Relaxed structures from a DFT study of Ge on Si's site next to interstitial O in SiO2 (P3221)

They can include metastable forms, forms that only their symmetry keeps from distorting, and reference structures, such as a clean host or a free molecule. Many lattices were held, and may come from another functional. Learned potentials proposed many of the starting structures, and made any amorphous part.

A supercell with the defect (1 Ge, 97 O and 47 Si atoms), relaxed in r2SCAN:
145
Lattice="-12.2981 4.2602 0 -2.4596 -12.7805 0 7.3788 4.2602 10.8321" pbc="T T T"
Si -6.058 -10.522 0.011
Si -8.52 -6.281 0.046
Si -10.996 -2.039 0.013
Si -8.552 2.31 0.002
O -4.582 -10.329 0.642
O -7.037 -6.016 0.627
O -2.15 -6.037 0.577
O -9.526 -1.825 0.639
O -4.623 -1.777 0.648
O -11.996 2.491 0.627
O -7.09 2.565 0.639
O -2.162 -2.517 1.136
O -4.588 -6.761 1.162
O -11.719 -5.424 1.216
O -11.993 -2.479 1.198
O -7.067 -2.538 1.157
O -9.53 1.765 1.171
O -4.622 1.808 1.178
O -2.119 -11.111 1.258
O -9.431 -6.795 1.286
Si -3.608 -10.817 1.84
Si -6.049 -6.526 1.803
Si -1.177 -6.521 1.778
Si -8.521 -2.295 1.812
Si -3.614 -2.284 1.805
Si -10.999 1.995 1.797
Si -6.091 2.048 1.804
Si -10.796 -6.493 2.079
O -11.542 -7.869 2.442
O -6.572 -7.914 2.44
O -1.689 -7.907 2.417
O -11.519 0.609 2.435
O -6.619 0.658 2.428
O -9.031 -3.672 2.494
O -4.116 -3.664 2.476
O -1.691 0.593 2.485
O -1.144 -5.386 2.934
O -3.549 -9.679 2.983
O -5.995 -5.418 2.978
O -8.454 -1.151 2.954
O -3.557 -1.163 2.971
O 1.352 -1.133 2.952
O -6.03 3.161 2.978
O -10.621 -5.597 3.401
Si -7.527 -8.49 3.614
Si -2.605 -8.521 3.592
Si -5.069 -4.274 3.635
Si -0.183 -4.264 3.582
Si -7.533 0.011 3.594
Si -2.645 -0.014 3.638
Si -10.024 4.276 3.602
Si -9.824 -4.247 3.779
O -3.53 -7.354 4.206
O -8.43 -7.303 4.236
O -6.023 -3.126 4.25
O -1.093 -3.096 4.219
O -10.87 -3.148 4.314
O -8.476 1.141 4.254
O -3.581 1.146 4.254
O 1.341 1.153 4.26
O -6.575 -0.606 4.741
O -1.669 -9.118 4.769
O -4.169 -4.897 4.83
O 0.735 -4.902 4.75
O -1.735 -0.626 4.826
O -9.081 3.651 4.757
O -4.154 3.65 4.788
O -8.794 -4.725 4.931
Si -3.587 -6.287 5.414
Si -8.445 -6.223 5.448
Si 1.303 -6.245 5.429
Si -6.079 -1.992 5.402
Si -1.171 -2.017 5.42
Si -8.552 2.274 5.405
Si -3.642 2.258 5.428
Si 1.293 2.275 5.425
O -2.125 -6.028 6.049
O -4.608 -1.79 6.029
O -9.534 -1.702 6.044
O -7.094 2.543 6.045
O -6.967 -6.14 6.065
O 0.286 -1.756 6.061
O -2.187 2.475 6.086
O 2.753 2.493 6.068
O -4.527 -6.905 6.578
O 0.327 -6.751 6.612
O -2.157 -2.583 6.57
O 2.749 -2.491 6.573
O -7.087 -2.448 6.581
O -4.653 1.749 6.583
O 0.286 1.788 6.59
O -7.051 6.071 6.563
Si -5.99 -6.694 7.215
Si -1.143 -6.523 7.236
Si -3.617 -2.301 7.199
Si -8.555 -2.241 7.212
Si 1.295 -2.243 7.227
Si -6.115 1.997 7.21
Si 3.781 2.003 7.211
Si -1.168 2.009 7.253
O 3.207 -7.885 7.841
O -6.689 0.608 7.8
O -4.106 4.716 7.831
O -1.663 -7.908 7.878
O -4.173 -3.668 7.855
O 0.765 -3.619 7.878
O -1.647 0.627 7.929
O 3.283 0.609 7.857
O -3.522 -1.145 8.316
O -5.926 -5.602 8.39
O -1.084 -5.406 8.403
O 3.749 -5.393 8.394
O 1.376 -1.114 8.381
O -6.043 3.069 8.419
O -1.105 3.148 8.401
O 3.825 3.112 8.385
Si 2.3 -8.52 9.019
Si -5.131 -4.337 8.972
Si -0.147 -4.262 9.047
Si -2.618 -0.031 9.045
Si 2.308 0.038 9.018
Si -7.652 0.068 8.98
Si -5.067 4.201 9.029
Si -0.161 4.286 9.043
O -6.294 -3.283 9.407
O 3.729 -3.004 9.57
O 1.368 1.207 9.613
O -5.971 5.395 9.633
O 1.36 -7.394 9.691
O -1.098 -3.152 9.725
O -3.581 1.097 9.684
O -1.08 5.463 9.657
O 0.829 -4.875 10.183
O -4.222 -4.837 10.216
O -1.716 -0.663 10.23
O -6.764 -0.49 10.215
O 3.205 -0.543 10.236
O -4.134 3.61 10.205
O 5.711 3.633 10.166
O 0.749 3.671 10.234
Ge -6.218 -2.074 10.653
O -4.457 -1.987 10.818
Si 3.743 -1.955 10.806
Si 6.228 2.246 10.807
Si 1.296 2.273 10.829
